Relaxed structures: CaPt2AuO6

In CaPt2AuO6, one O atom in 18 (3-fold site) was replaced by N, S or Cl. All runs used one cell of 30 atoms, in which the atoms and the lattice relaxed.

CaPt2AuO6 (C2/m), relaxed in r2SCAN:
{"group": "C2/m", "cell": {"a": 7.216, "b": 10.252, "c": 3.33, "beta": 90.01}, "sites": [["Au", "2b", 0, 0.5, 0], ["Ca", "2a", 0, 0, 0], ["O", "4h", 0, 0.1606, 0.5], ["O", "8j", 0.2056, 0.3663, 0.9999], ["Pt", "4f", 0.25, 0.25, 0.5]]}

N substituting for O (3-fold site) in CaPt2AuO6 (C2/m), 1 in 18, relaxed in r2SCAN:
30
Lattice="-3.6326 -5.1486 -3.2803 -3.6171 5.138 -3.281 7.2515 0.0112 -3.2829" pbc="T T T"
O 0.007 -1.657 -8.217
O -0.002 1.666 -8.202
O 1.482 -3.762 -6.571
O 2.141 -1.38 -6.557
N -2.062 -1.331 -6.559
Ca 0.03 0.003 -6.562
O 2.129 1.36 -6.6
O 1.504 3.778 -6.557
Au -3.596 -0.059 -6.546
O -2.133 1.353 -6.545
Pt -1.838 -2.55 -4.953
Pt 1.801 -2.577 -4.915
O 0.001 -1.666 -4.911
O 0.002 1.68 -4.915
Pt -5.436 2.555 -4.926
Pt -1.816 2.564 -4.923
Pt 1.8 2.61 -4.887
Ca -3.619 -5.136 -3.279
O -2.133 -1.37 -3.288
O 2.124 -1.371 -3.273
Au -3.631 -0.007 -3.301
Ca -0.014 -0.007 -3.285
Au 3.619 0.01 -3.277
O -2.138 1.363 -3.29
O 2.108 1.382 -3.281
O -1.477 3.767 -3.294
O -1.508 -3.8 -3.248
O -0.01 -1.671 -1.641
O -0.001 1.67 -1.649
Pt -1.81 2.568 -1.645

N substituting for O (3-fold site) in CaPt2AuO6 (C2/m), 1 in 18, relaxed in PBEsol:
30
Lattice="-3.6207 -5.1173 -3.2772 -3.601 5.1036 -3.2776 7.2237 0.014 -3.2798" pbc="T T T"
O 0.005 -1.642 -8.21
O 0.001 1.65 -8.195
O 1.482 -3.743 -6.56
O 2.123 -1.366 -6.554
N -2.054 -1.329 -6.551
Ca 0.022 0.001 -6.555
O 2.114 1.355 -6.587
Au -3.581 -0.059 -6.54
O -2.113 1.343 -6.541
O 1.507 3.758 -6.549
Pt 1.796 -2.558 -4.911
Pt -1.83 -2.536 -4.948
O 0 -1.651 -4.905
O 0.004 1.664 -4.91
Pt -1.808 2.547 -4.918
Pt 1.795 2.593 -4.882
Ca -3.602 -5.104 -3.276
O -1.506 -3.775 -3.251
O -2.119 -1.361 -3.289
O 2.111 -1.356 -3.27
Au -3.619 -0.008 -3.3
Ca -0.016 -0.007 -3.282
Au 3.606 0.012 -3.271
O -2.123 1.35 -3.288
O 2.094 1.368 -3.278
O -1.478 3.743 -3.287
Pt -1.813 -2.565 -1.644
O -0.012 -1.653 -1.639
O 0.001 1.654 -1.647
Pt -1.804 2.548 -1.643

S substituting for O (3-fold site) in CaPt2AuO6 (C2/m), 1 in 18, relaxed in r2SCAN:
30
Lattice="-3.5804 -5.1715 -3.3556 -3.7072 5.2459 -3.3321 7.2958 -0.0971 -3.3528" pbc="T T T"
O 0.072 -1.735 -8.387
O -0.045 1.662 -8.316
O 2.222 1.336 -6.758
O 1.548 -3.857 -6.688
O 2.231 -1.482 -6.705
S -2.061 -1.263 -6.714
Ca 0.325 0.012 -6.698
Au -3.78 0.114 -6.667
O -2.286 1.497 -6.676
O 1.464 3.758 -6.727
O -0.049 1.659 -5.079
Pt 1.801 2.532 -5.08
Pt 5.498 -2.679 -5.024
Pt -1.809 -2.622 -4.971
Pt 1.847 -2.644 -5.016
O 0.05 -1.706 -5
Pt -1.871 2.632 -5.021
O 2.147 -1.429 -3.367
Au 3.644 -0.074 -3.369
Au -3.597 0.025 -3.353
Ca 0.001 -0.001 -3.358
O 2.153 1.332 -3.354
O -2.137 1.423 -3.355
O -1.586 -3.817 -3.275
O -2.131 -1.377 -3.299
Ca 7.214 -0.102 -3.331
O -1.588 3.82 -3.328
O 0.032 -1.676 -1.677
O -0.046 1.649 -1.659
Pt -1.85 2.597 -1.667

S substituting for O (3-fold site) in CaPt2AuO6 (C2/m), 1 in 18, relaxed in PBEsol:
30
Lattice="-3.567 -5.1388 -3.3515 -3.6887 5.2111 -3.3305 7.2647 -0.0924 -3.3508" pbc="T T T"
O 0.069 -1.712 -8.376
O -0.044 1.651 -8.312
O 2.211 1.334 -6.754
O 1.544 -3.832 -6.682
O 2.213 -1.469 -6.698
S -2.037 -1.255 -6.704
Ca 0.325 0.023 -6.692
Au -3.76 0.11 -6.661
O -2.251 1.474 -6.671
O 1.463 3.74 -6.722
O -0.048 1.646 -5.072
Pt 1.795 2.519 -5.075
Pt 5.472 -2.656 -5.022
Pt -1.804 -2.607 -4.965
Pt 1.838 -2.625 -5.012
O 0.047 -1.689 -4.998
Pt -1.861 2.614 -5.018
O 2.13 -1.415 -3.361
Au 3.628 -0.071 -3.363
Au -3.584 0.024 -3.355
Ca 0.001 0 -3.356
O 2.136 1.323 -3.351
O -2.121 1.409 -3.357
O -1.587 -3.793 -3.272
O -2.116 -1.366 -3.299
Ca 7.182 -0.099 -3.33
O -1.59 3.796 -3.33
O 0.03 -1.66 -1.677
O -0.048 1.632 -1.658
Pt -1.843 2.579 -1.667

Cl substituting for O (3-fold site) in CaPt2AuO6 (C2/m), 1 in 18, relaxed in r2SCAN:
30
Lattice="-3.5537 -5.1254 -3.3521 -3.7096 5.286 -3.4307 7.2711 -0.0841 -3.3973" pbc="T T T"
O -0.045 1.785 -8.417
O 2.138 1.323 -7.021
O 1.542 -3.769 -6.788
Cl -2.182 -1.477 -6.82
Ca 0.205 0.003 -6.768
O -2.212 1.554 -6.804
Ca 3.693 -5.159 -6.736
O 2.224 -1.408 -6.738
Au 3.668 0.027 -6.731
Au -3.789 0.27 -6.725
O 1.509 3.899 -6.722
Pt 1.83 2.459 -5.318
O -0.079 1.667 -5.206
O 3.622 3.449 -5.16
Pt -1.85 2.688 -5.111
Pt 1.851 -2.595 -5.048
Pt 5.473 -2.537 -4.994
O 0.038 -1.661 -5.026
Pt -1.777 -2.596 -4.942
O 2.072 0.904 -4.152
Au 3.665 -0.077 -3.511
O 2.217 -1.462 -3.373
Ca 0.028 0.034 -3.389
O -2.174 1.529 -3.427
O -1.596 3.868 -3.376
O -1.593 -3.578 -3.22
O -2.032 -0.897 -2.744
O -0.044 1.653 -1.685
Pt -1.837 2.637 -1.717
O 0.085 -1.629 -1.644

Cl substituting for O (3-fold site) in CaPt2AuO6 (C2/m), 1 in 18, relaxed in PBEsol:
30
Lattice="-3.5398 -5.0985 -3.3559 -3.6901 5.2438 -3.4178 7.2417 -0.0854 -3.3973" pbc="T T T"
O -0.04 1.751 -8.41
O 2.126 1.305 -7.006
O 1.55 -3.756 -6.793
Cl -2.172 -1.481 -6.81
Ca 0.199 -0.001 -6.762
O -2.185 1.518 -6.786
Ca 3.679 -5.135 -6.741
O 2.203 -1.406 -6.733
Au 3.654 0.018 -6.724
Au -3.761 0.25 -6.714
O 1.511 3.861 -6.726
Pt 1.823 2.443 -5.306
O -0.078 1.644 -5.197
Pt 1.842 -2.591 -5.053
Pt -5.367 -2.476 -5.064
Pt -1.838 2.663 -5.101
O 3.608 3.433 -5.145
Pt 5.454 -2.531 -4.998
O 0.034 -1.662 -5.027
Pt -1.767 -2.588 -4.939
O 2.056 0.914 -4.113
Au 3.652 -0.08 -3.519
O 2.196 -1.455 -3.38
Ca 0.029 0.028 -3.385
O -2.149 1.512 -3.416
O -1.597 3.848 -3.371
O -1.586 -3.57 -3.223
O -2.014 -0.916 -2.775
O -0.039 1.641 -1.683
O 0.085 -1.614 -1.645
